Relaxed surfaces of Zr8CN2 (C2/m)

Miller indices refer to the conventional cell with roughly a = 10.4 Å, b = 7.7 Å, c = 5.0 Å, beta = 90.9°. A slab's termination, or an adsorbate's site, needn't be the most stable one. Unless it was free, the lattice is the bulk crystal's, which may come from another functional.

A (001) slab with N added as an adsorbate (2 C, 5 N and 16 Zr atoms), relaxed in RPBE with the first 11 atoms held:
23
Lattice="6.5018 0 0 -1.8789 6.2245 0 0 0 22.567" pbc="T T F"
Zr 5.06 1.071 6.198
N 3.26 2.408 6.312
Zr 1.89 0.654 6.383
Zr 4.543 4.226 6.383
Zr 1.474 3.734 6.604
C -1.85 6.203 7.445
Zr 0.13 1.926 8.691
Zr 2.816 5.543 8.691
Zr 3.295 2.381 8.84
Zr -0.377 5.109 8.843
N 1.422 3.773 8.879
N 3.298 2.28 11.199
Zr 1.541 3.808 11.217
Zr 1.798 0.621 11.251
Zr 4.998 0.783 11.254
Zr 4.726 4.039 11.487
C -1.734 6.215 12.622
Zr 3.238 2.243 13.486
Zr -0.008 2.119 13.596
N 1.556 3.711 13.761
Zr -0.123 5.202 13.848
Zr 3.163 5.255 13.855
N 4.82 3.671 13.968

A (001) slab (2 C, 4 N and 16 Zr atoms), relaxed in RPBE with the first 11 atoms held:
22
Lattice="6.5018 0 0 -1.8789 6.2245 0 0 0 22.567" pbc="T T F"
Zr 5.06 1.071 6.198
N 3.26 2.408 6.312
Zr 1.89 0.654 6.383
Zr 4.543 4.226 6.383
Zr 1.474 3.734 6.604
C -1.85 6.203 7.445
Zr 0.13 1.926 8.691
Zr 2.816 5.543 8.691
Zr 3.295 2.381 8.84
Zr -0.377 5.109 8.843
N 1.422 3.773 8.879
Zr 5.14 0.99 11.219
N 3.349 2.339 11.188
Zr 1.48 3.738 11.228
Zr 1.949 0.571 11.369
Zr 4.65 4.178 11.385
C -1.759 6.135 12.62
Zr 3.293 2.372 13.46
Zr 0.22 1.897 13.671
Zr 2.892 5.456 13.689
N 1.514 3.708 13.757
Zr -0.279 5.061 13.872

A (001) slab with H added as an adsorbate (2 C, 1 H, 4 N and 16 Zr atoms), relaxed in RPBE with the first 11 atoms held:
23
Lattice="6.5018 0 0 -1.8789 6.2245 0 0 0 22.567" pbc="T T F"
Zr 5.06 1.071 6.198
N 3.26 2.408 6.312
Zr 1.89 0.654 6.383
Zr 4.543 4.226 6.383
Zr 1.474 3.734 6.604
C -1.85 6.203 7.445
Zr 0.13 1.926 8.691
Zr 2.816 5.543 8.691
Zr 3.295 2.381 8.84
Zr -0.377 5.109 8.843
N 1.422 3.773 8.879
Zr 5.15 1.006 11.211
N 3.348 2.343 11.214
Zr 1.483 3.727 11.228
Zr 1.961 0.565 11.392
Zr 4.648 4.185 11.392
C -1.77 6.144 12.63
Zr 3.356 2.337 13.507
Zr 0.189 1.917 13.682
N 1.532 3.691 13.723
Zr 2.842 5.49 13.683
Zr -0.286 5.041 13.846
H 4.89 1.198 14.607

A (001) slab with H added as an adsorbate (2 C, 1 H, 4 N and 16 Zr atoms), relaxed in RPBE with the first 11 atoms held:
23
Lattice="6.5018 0 0 -1.8789 6.2245 0 0 0 22.567" pbc="T T F"
Zr 5.06 1.071 6.198
N 3.26 2.408 6.312
Zr 1.89 0.654 6.383
Zr 4.543 4.226 6.383
Zr 1.474 3.734 6.604
C -1.85 6.203 7.445
Zr 0.13 1.926 8.691
Zr 2.816 5.543 8.691
Zr 3.295 2.381 8.84
Zr -0.377 5.109 8.843
N 1.422 3.773 8.879
Zr 5.168 1.006 11.242
N 3.349 2.345 11.204
Zr 1.482 3.723 11.218
Zr 1.967 0.559 11.38
Zr 4.649 4.191 11.372
C -1.747 6.127 12.541
Zr 3.292 2.389 13.457
Zr 2.945 5.451 13.748
Zr 0.264 1.817 13.756
N 1.497 3.716 13.76
Zr -0.323 5.053 13.92
H 6.462 0.018 15.028

A (001) slab with OH added as an adsorbate (2 C, 1 H, 4 N, 1 O and 16 Zr atoms), relaxed in RPBE with the first 11 atoms held:
24
Lattice="6.5018 0 0 -1.8789 6.2245 0 0 0 22.567" pbc="T T F"
Zr 5.06 1.071 6.198
N 3.26 2.408 6.312
Zr 1.89 0.654 6.383
Zr 4.543 4.226 6.383
Zr 1.474 3.734 6.604
C -1.85 6.203 7.445
Zr 0.13 1.926 8.691
Zr 2.816 5.543 8.691
Zr 3.295 2.381 8.84
Zr -0.377 5.109 8.843
N 1.422 3.773 8.879
Zr 5.156 1.003 11.248
N 3.343 2.347 11.193
Zr 1.478 3.73 11.212
Zr 1.954 0.556 11.393
Zr 4.654 4.196 11.391
C -1.757 6.134 12.546
Zr 3.297 2.382 13.437
N 1.502 3.713 13.726
Zr 0.258 1.843 13.767
Zr 2.93 5.445 13.764
Zr -0.286 5.037 13.926
O 6.486 0.01 15.172
H 6.406 0.068 16.137

A (001) slab with OH added as an adsorbate (2 C, 1 H, 4 N, 1 O and 16 Zr atoms), relaxed in RPBE with the first 11 atoms held:
24
Lattice="6.5018 0 0 -1.8789 6.2245 0 0 0 22.567" pbc="T T F"
Zr 5.06 1.071 6.198
N 3.26 2.408 6.312
Zr 1.89 0.654 6.383
Zr 4.543 4.226 6.383
Zr 1.474 3.734 6.604
C -1.85 6.203 7.445
Zr 0.13 1.926 8.691
Zr 2.816 5.543 8.691
Zr 3.295 2.381 8.84
Zr -0.377 5.109 8.843
N 1.422 3.773 8.879
Zr 5.14 1.011 11.216
N 3.343 2.344 11.228
Zr 1.478 3.727 11.223
Zr 1.953 0.572 11.382
Zr 4.635 4.188 11.378
C -1.781 6.146 12.625
Zr 3.332 2.351 13.528
Zr 0.2 1.888 13.716
N 1.536 3.684 13.705
Zr 2.866 5.482 13.714
Zr -0.269 5.021 13.802
O 4.818 1.247 14.907
H 4.77 1.287 15.875

A (130) slab (10 C, 20 N and 80 Zr atoms), relaxed in r2SCAN:
110
Lattice="9.9032 0 0 0.1935 16.0505 0 0 0 27.464" pbc="T T F"
Zr 1.293 2.179 7.593
Zr 6.228 1.788 8.224
Zr 1.286 9.559 8.199
Zr 6.235 9.567 8.226
N 1.312 4.019 8.4
N 6.232 3.911 8.49
Zr 3.851 3.999 8.689
Zr 8.6 4.001 8.657
Zr 8.866 11.594 8.742
Zr 3.916 11.588 8.756
Zr 6.352 14.397 8.869
Zr 1.447 14.465 8.941
N 3.729 6.084 8.998
N 8.66 6.081 8.98
C 1.26 0.728 9.148
Zr 1.291 6.046 9.112
Zr 6.236 6.046 9.149
Zr 3.581 0.719 9.375
Zr 8.853 0.727 9.358
Zr 3.757 8.219 9.401
Zr 8.707 8.211 9.4
C 0.127 10.06 9.903
C 5.078 10.065 9.938
Zr 1.463 11.831 10.51
Zr 6.415 11.842 10.525
Zr 1.195 3.313 10.585
Zr 6.184 3.514 10.783
N 6.399 14.054 10.943
N 1.457 14.035 10.965
Zr 3.926 14.011 10.976
Zr 8.85 14.006 10.959
Zr 3.869 5.59 11.237
Zr 8.817 5.563 11.224
Zr 1.283 8.572 11.266
Zr 6.225 8.567 11.286
Zr 6.189 0.203 11.39
Zr 1.252 0.177 11.503
N 3.722 0.205 11.49
N 8.664 0.18 11.46
Zr 3.911 10.702 11.814
Zr 8.862 10.673 11.78
Zr 3.716 2.365 12.035
Zr 8.638 2.351 11.98
C 0.073 4.079 12.472
C 5.009 4.135 12.569
Zr 1.369 5.866 12.954
Zr 6.328 5.901 13.056
Zr 1.385 13.554 13.115
Zr 6.313 13.6 13.134
N 1.372 8.019 13.45
N 6.325 8.048 13.48
Zr 3.836 8.092 13.516
Zr 8.803 8.079 13.502
Zr 8.923 15.674 13.617
Zr 4.003 15.687 13.657
Zr 1.207 2.632 13.807
Zr 6.19 2.645 13.847
Zr 1.373 10.227 13.948
Zr 6.31 10.24 13.962
N 3.838 10.301 14.014
N 8.788 10.271 13.984
Zr 8.8 4.719 14.33
Zr 3.824 4.765 14.349
Zr 8.785 12.419 14.408
Zr 3.84 12.454 14.51
C 0.201 14.184 14.895
C 5.136 14.241 14.992
Zr 1.494 15.954 15.429
Zr 6.475 15.968 15.484
Zr 1.298 7.618 15.65
Zr 6.251 7.647 15.684
N 1.294 2.064 15.974
Zr 3.764 2.092 15.961
N 6.255 2.09 16.004
Zr 8.73 2.066 16.074
Zr 3.927 9.747 16.198
Zr 8.887 9.753 16.178
Zr 1.341 12.729 16.227
Zr 6.295 12.756 16.24
Zr 1.284 4.308 16.488
N 3.752 4.285 16.499
Zr 6.263 4.313 16.505
N 8.714 4.265 16.521
Zr 8.928 14.806 16.681
Zr 8.697 6.477 16.939
Zr 4.015 15.007 16.879
Zr 3.747 6.489 16.953
C 0.131 8.254 17.526
C 5.083 8.259 17.561
Zr 6.066 1.542 18.106
Zr 1.435 1.55 18.089
Zr 1.453 10.101 18.063
Zr 6.405 10.108 18.064
C 3.756 1.541 18.316
Zr 8.877 12.274 18.315
Zr 3.919 12.273 18.352
Zr 3.763 3.855 18.523
N 1.48 12.236 18.466
N 6.452 12.239 18.484
Zr 8.76 3.923 18.595
Zr 1.293 6.731 18.708
Zr 6.247 6.725 18.722
Zr 1.358 14.32 18.775
Zr 6.513 14.319 18.807
N 8.881 14.409 18.974
N 3.897 14.3 19.063
Zr 8.692 0.481 19.24
Zr 8.877 8.753 19.238
Zr 3.924 8.761 19.265
Zr 3.723 0.09 19.871

A (13-1) slab (10 C, 20 N and 80 Zr atoms), relaxed in r2SCAN:
110
Lattice="11.4525 0 0 -5.1972 15.5203 0 0 0 26.146" pbc="T T F"
Zr 7.23 0.915 8.069
Zr 10.191 1.922 8.101
Zr -1.892 11.943 8.133
Zr 0.632 4.265 8.167
Zr 4.755 8.649 8.177
N 5.383 1.784 8.434
N 2.868 9.518 8.419
Zr 0.805 10.03 8.482
Zr 3.324 2.254 8.55
Zr 7.441 6.368 8.576
Zr 3.507 5.216 8.723
Zr 0.985 12.987 8.676
Zr 7.798 9.237 8.759
Zr 4.723 14.405 8.807
N 8.315 2.627 8.87
N 5.801 10.284 9.013
Zr -0.935 7.309 9.264
Zr -3.704 15.144 9.286
Zr 6.315 3.445 9.526
Zr 3.734 11.165 9.581
C 2.064 3.797 9.722
C -0.448 11.59 9.653
C 10.818 0.633 9.761
Zr 9.352 4.45 10.022
Zr 6.792 12.136 10.068
Zr 5.311 0.344 10.217
Zr 2.634 8.131 10.244
N 7.297 5.405 10.494
N 4.762 13.098 10.516
Zr 0.5 2.39 10.727
Zr 8.417 1.334 10.786
Zr 5.229 6.216 10.812
Zr -1.9 10.229 10.751
Zr -1.612 13.264 10.794
Zr 0.955 5.464 10.861
Zr 2.661 13.853 10.932
Zr 5.587 9.216 11.03
N -1.035 6.405 11.198
N -3.603 14.202 11.175
Zr 3.581 3.583 11.388
Zr 1.009 11.307 11.387
Zr 8.366 7.257 11.569
Zr 5.787 14.98 11.701
C 6.816 0.074 11.91
C 4.093 7.808 11.953
Zr 2.613 0.599 12.33
Zr -0.022 8.331 12.355
Zr 7.354 4.295 12.486
Zr 4.792 12.057 12.519
N -2.054 9.191 12.729
N 0.54 1.444 12.771
Zr 5.677 1.752 12.871
Zr 2.667 6.447 13.036
Zr 3.01 9.466 13.027
Zr 0.153 14.233 13.032
Zr -1.18 5.262 13.114
Zr 7.416 10.028 13.119
Zr -3.694 13.048 13.11
Zr 9.946 2.222 13.275
N 3.63 2.53 13.375
N 1.028 10.303 13.417
Zr 5.634 7.437 13.627
Zr 3.072 15.199 13.66
Zr 1.557 3.375 13.816
Zr -1.005 11.163 13.791
C 8.807 3.901 14.236
C 6.332 11.687 14.193
Zr 4.638 4.514 14.445
Zr 2.059 12.238 14.577
Zr 0.589 0.391 14.758
Zr -2.036 8.187 14.759
N 0.008 13.09 14.948
N 2.576 5.293 14.971
Zr 4.839 10.279 15.116
Zr 7.765 5.641 15.214
Zr 5.197 13.279 15.334
Zr -1.982 14.031 15.284
Zr 3.67 1.584 15.419
Zr 7.206 2.64 15.36
Zr 0.586 6.23 15.352
Zr 0.874 9.265 15.395
N 5.664 6.397 15.63
N 3.129 14.09 15.652
Zr -1.141 3.63 15.929
Zr -3.661 11.363 15.902
Zr 3.634 7.358 16.078
Zr 1.074 15.045 16.124
C 2.106 0.177 16.424
C 4.804 3.341 16.385
C -0.579 7.904 16.493
Zr 9.308 0.529 16.62
Zr 6.692 8.33 16.565
Zr 2.677 4.351 16.86
Zr -0.092 12.186 16.882
N 4.625 9.211 17.133
N 7.308 1.347 17.276
Zr 5.703 5.09 17.339
Zr 2.628 10.258 17.387
Zr -4.534 14.278 17.423
Zr -2.012 6.508 17.47
Zr 0.846 1.72 17.596
Zr 2.985 13.127 17.57
N 10.239 2.19 17.712
Zr -1.832 9.465 17.664
N 7.557 9.976 17.726
Zr 5.431 2.052 18.045
Zr 0.865 7.551 18.013
Zr 5.67 10.846 17.969
Zr -1.659 15.229 17.979
Zr 8.393 3.06 18.076

A (110) slab (4 C, 8 N and 32 Zr atoms), relaxed in r2SCAN:
44
Lattice="8.1053 0 0 -2.1341 7.9005 0 0 0 27.3753" pbc="T T F"
Zr 0.919 3.832 8.186
Zr 6.016 0.05 8.366
Zr -1.374 5.75 8.392
Zr 3.341 2.123 8.76
Zr 0.687 0.892 9.648
Zr 3.825 5.042 9.628
C 5.334 6.855 9.604
N -0.163 4.811 9.813
N 4.851 0.946 9.862
Zr 6.394 2.866 9.967
Zr 1.307 6.83 9.952
N -0.317 1.834 11.345
Zr 1.173 3.785 11.273
N 2.676 5.76 11.336
Zr 4.102 7.782 11.378
Zr -1.339 5.851 11.491
Zr 3.844 1.837 11.732
Zr 1.043 0.809 12.727
Zr 4.009 4.738 12.768
Zr 6.581 2.683 13.019
Zr 1.445 6.591 12.996
C -0.7 6.696 13.612
C 4.469 2.788 13.763
Zr 2.324 2.893 14.379
Zr 5.294 6.801 14.356
Zr 4.86 0.775 14.648
Zr -0.24 4.746 14.608
Zr -0.075 7.647 15.643
Zr 5.108 3.633 15.884
Zr -0.333 1.702 15.997
N 1.093 3.724 16.04
N 4.087 7.65 16.031
Zr 2.597 5.699 16.102
Zr 2.462 2.654 17.423
Zr 5.48 6.618 17.408
N 1.052 0.638 17.513
N 3.932 4.673 17.562
Zr 5.216 0.692 17.727
Zr -0.056 4.442 17.747
C 6.541 2.629 17.771
Zr 0.428 7.361 18.616
Zr -0.112 1.534 19.01
Zr 5.143 3.734 18.983
Zr 2.85 5.652 19.189

A (221) slab (4 C, 8 N and 32 Zr atoms), relaxed in r2SCAN:
44
Lattice="6.4665 0 0 -1.9767 11.7158 0 0 0 25.6019" pbc="T T F"
N 1.399 0.681 8.087
Zr 4.873 7.517 8.461
Zr 6.114 1.708 8.584
C 4.669 3.426 8.695
Zr 2.863 1.962 8.797
Zr 0.029 4.755 8.788
Zr -0.588 10.521 8.919
Zr 1.303 7.67 9.198
Zr 3.339 5.149 9.287
Zr 2.569 10.892 9.266
N -0.576 8.347 10.145
N 1.375 5.647 10.288
Zr 4.772 3.319 11.071
Zr 4.013 9.028 11.089
Zr 0.071 0.408 11.411
Zr -0.552 6.3 11.403
C 2.65 10.831 11.424
Zr 1.342 3.59 11.583
Zr 0.756 9.487 11.568
Zr 3.25 0.868 11.814
Zr 2.533 6.625 11.947
N -0.519 4.223 12.738
N 1.401 1.493 12.864
Zr 2.839 10.807 13.655
Zr 4.098 4.848 13.788
Zr 6.006 2.126 14.019
Zr 4.616 7.945 14.034
Zr 0.811 5.308 14.191
C 2.722 6.601 14.177
Zr -0.543 11.132 14.198
Zr 2.577 2.397 14.531
Zr 1.359 8.404 14.513
N 5.974 0.069 15.314
N -0.518 9.085 15.457
Zr 4.01 0.567 16.315
Zr 2.803 6.54 16.336
Zr 4.068 9.762 16.403
Zr -0.507 6.911 16.683
Zr 0.853 0.962 16.814
Zr 4.485 3.754 16.805
C 2.679 2.29 16.907
Zr 1.235 4.008 17.018
Zr 0.499 9.914 17.141
N -0.517 5.035 17.515

A (130) slab (5 C, 10 N and 40 Zr atoms), relaxed in r2SCAN with the first 19 atoms held:
55
Lattice="4.9516 0 0 0.1935 16.0505 0 0 0 27.0207" pbc="T T F"
Zr 1.3 8.649 11.304
Zr 1.242 0.149 11.504
N 3.714 0.186 11.514
Zr 3.91 10.743 11.822
Zr 3.713 2.325 12.042
C 0.064 4.118 12.486
Zr 1.367 5.911 12.929
Zr 1.364 13.543 13.15
N 1.366 8.05 13.458
Zr 3.839 8.087 13.467
Zr 3.974 15.637 13.667
Zr 1.235 2.683 13.797
Zr 1.371 10.233 13.997
N 3.843 10.27 14.006
Zr 3.845 4.777 14.314
Zr 3.842 12.409 14.535
C 0.193 14.202 14.978
Zr 1.496 15.995 15.422
Zr 1.3 7.577 15.642
Zr 1.285 2.15 7.628
Zr 1.266 9.597 8.225
N 1.271 4.066 8.366
Zr 3.744 4.094 8.619
Zr 3.907 11.627 8.752
Zr 1.427 14.566 8.928
N 3.72 6.154 9.002
Zr 1.275 6.096 9.13
C 1.248 0.792 9.24
Zr 3.738 0.828 9.424
Zr 3.751 8.263 9.466
C 0.122 10.11 9.938
Zr 1.463 11.879 10.491
Zr 1.179 3.305 10.575
Zr 3.911 14.014 10.969
N 1.451 14.056 10.959
Zr 3.844 5.543 11.21
N 1.299 2.084 15.974
Zr 3.771 2.09 16.018
Zr 3.927 9.721 16.195
Zr 1.355 12.748 16.262
Zr 1.299 4.302 16.479
N 3.762 4.281 16.482
Zr 3.972 14.851 16.735
Zr 3.756 6.464 16.947
C 0.145 8.246 17.531
Zr 1.285 1.682 18.143
Zr 1.454 10.115 18.058
Zr 3.921 12.322 18.369
N 1.493 12.265 18.51
Zr 3.776 3.919 18.569
Zr 1.304 6.727 18.705
Zr 1.453 14.371 18.783
N 3.904 14.432 18.997
Zr 3.93 8.734 19.244
Zr 3.739 0.473 19.307

A (22-1) slab (4 C, 8 N and 32 Zr atoms), relaxed in r2SCAN with the first 19 atoms held:
44
Lattice="6.4665 0 0 1.7792 11.6382 0 0 0 25.7015" pbc="T T F"
Zr 6.526 2.171 11.241
Zr 1.398 7.881 11.234
Zr 1.768 4.852 11.407
Zr 3.173 10.707 11.431
Zr 3.145 1.874 11.638
Zr 4.55 7.729 11.663
Zr 4.921 4.7 11.835
Zr 6.259 10.41 11.828
N 1.339 1.15 12.765
N 3.151 3.986 12.937
C 6.368 8.387 12.851
Zr 6.036 0.437 13.867
Zr 6.476 6.364 13.873
Zr 1.719 9.045 14.039
Zr 1.345 3.262 14.064
Zr 2.721 0.285 14.295
Zr 3.096 6.068 14.27
Zr 4.43 2.966 14.461
Zr 4.871 8.893 14.467
Zr 0.984 3.534 8.461
Zr 1.581 0.605 8.808
N 2.508 4.806 8.855
Zr 1.719 9.754 8.861
Zr 4.677 0.644 9.001
Zr 3.195 6.728 9.05
Zr 4.278 3.661 9.163
Zr 6.249 6.266 9.227
Zr 4.9 9.467 9.157
C 6.343 4.189 10.17
N 3.133 8.732 10.209
C 8.099 11.603 10.173
N 4.873 11.547 10.272
N 1.247 5.282 15.387
C 4.596 0.956 15.534
N 3.134 8.044 15.512
Zr 5.809 4.68 16.422
Zr 6.649 1.534 16.547
Zr 1.259 7.348 16.516
Zr 6.493 10.537 16.471
Zr 3.093 10.074 16.672
N 1.887 0.408 17.002
Zr 2.499 4.556 16.954
Zr 4.236 7.138 17.125
Zr 3.495 1.602 17.26

A (11-1) slab (3 C, 6 N and 24 Zr atoms), relaxed in r2SCAN with the first 13 atoms held:
33
Lattice="6.4665 0 0 1.8286 7.8963 0 0 0 26.3504" pbc="T T F"
Zr 6.308 5.324 11.091
C 6.417 3.076 11.38
Zr 6.526 0.828 11.669
Zr 3.145 0.416 11.945
Zr 1.768 3.3 12.72
N 3.167 7.254 12.766
Zr 4.921 3.014 13.073
Zr 7.864 6.214 13.567
N 3.151 1.974 13.873
Zr 4.55 5.928 13.92
Zr 1.345 0.916 14.695
Zr 4.43 0.504 14.97
C 6.368 6.152 15.26
Zr 1.65 5.585 8.316
Zr 4.807 5.436 8.402
Zr 1.485 0.081 8.941
Zr 4.634 0.049 9.054
N 3.152 4.237 9.084
Zr 1.438 2.981 9.695
Zr 4.61 2.879 10.019
C 1.612 6.931 10.084
N 4.864 6.896 10.103
Zr 3.196 5.676 11.022
Zr 6.465 3.904 15.518
Zr 3.141 3.455 15.7
N 1.283 2.347 16.547
Zr 1.749 6.333 16.604
Zr 4.927 6.127 16.977
Zr 5.867 1.421 17.375
N 3.151 4.907 17.606
Zr 2.618 1.184 17.822
Zr 1.321 3.812 18.216
Zr 4.351 3.546 18.684

A (201) slab (3 C, 6 N and 24 Zr atoms), relaxed in r2SCAN:
33
Lattice="7.7035 0 0 -3.8517 7.2206 0 0 0 25.4922" pbc="T T F"
Zr 2.084 0.38 7.671
Zr 5.62 0.38 7.671
N 0 0.226 7.795
Zr 0 5.406 8.815
C 3.852 0.399 9.062
Zr 0 1.877 9.354
Zr 3.852 2.609 9.449
Zr 3.852 5.923 9.44
Zr 2.26 0.331 10.764
Zr 5.443 0.331 10.764
N 0 0.255 10.985
N 3.852 4.134 10.995
Zr -1.602 4.132 11.145
Zr 1.602 4.132 11.145
Zr 0 1.873 12.463
Zr 3.852 5.775 12.65
C 0 4.122 12.746
Zr 3.852 2.469 12.842
Zr 0 6.37 13.03
Zr -1.602 4.111 14.347
Zr 1.602 4.111 14.347
N 3.852 0.768 14.507
N 3.852 4.109 14.497
Zr 1.591 0.692 14.728
Zr 6.112 0.692 14.728
Zr 3.852 5.635 16.043
Zr 3.852 2.32 16.052
Zr 0 6.366 16.138
C 0 0.624 16.43
Zr 0 2.837 16.677
N 3.852 0.796 17.697
Zr 1.768 0.642 17.821
Zr 5.935 0.642 17.821

A (112) slab (5 C, 10 N and 40 Zr atoms), relaxed in r2SCAN:
55
Lattice="6.4665 0 0 2.6612 13.3633 0 0 0 25.8773" pbc="T T F"
Zr 4.622 12.513 7.683
Zr 7.867 13.2 7.717
Zr 4.952 6.868 7.957
N 3.283 0.838 8.194
C 2.668 11.44 8.187
Zr 7.815 7.455 8.458
N 5.951 8.598 8.699
Zr 4.394 2.687 8.771
Zr 1.397 1.836 8.864
Zr 4.029 9.773 8.933
Zr 7.229 10.44 9.043
Zr 6.521 4.887 9.766
Zr 3.31 5.501 9.926
Zr 2.908 12.671 10.194
N 1.398 6.59 10.453
Zr 6.002 13.295 10.478
C 4.632 3.855 10.615
N 1.399 1.077 10.979
Zr 5.943 7.766 10.963
Zr 2.611 8.367 11.122
Zr 5.99 2.221 11.342
Zr 2.739 2.845 11.483
Zr 4.652 10.632 12.043
Zr 7.804 11.2 12.199
Zr 4.815 5.15 12.465
Zr 1.402 5.725 12.692
N 5.985 12.348 12.663
C 2.76 9.626 12.939
Zr 1.456 0.165 13.186
N 6.001 6.905 13.214
Zr 4.51 0.74 13.413
Zr 4.182 8.053 13.679
Zr 7.334 8.621 13.834
Zr 6.586 3.045 14.394
Zr 3.336 3.668 14.536
Zr 2.909 10.886 14.756
N 1.46 4.812 14.898
Zr 6.044 11.487 14.915
C 4.693 2.034 15.262
Zr 5.984 5.958 15.399
N 4.122 12.663 15.424
Zr 2.611 6.582 15.683
Zr 6.015 0.389 15.951
Zr 2.804 1.002 16.111
Zr 4.758 8.813 16.834
Zr 7.958 9.479 16.945
Zr 1.461 4.053 17.014
Zr 4.932 3.202 17.106
N 6.035 10.655 17.179
Zr 4.172 11.798 17.419
N 6.042 5.052 17.683
C 2.852 7.813 17.691
Zr 7.035 12.385 17.921
Zr 4.119 6.052 18.16
Zr 7.365 6.739 18.195
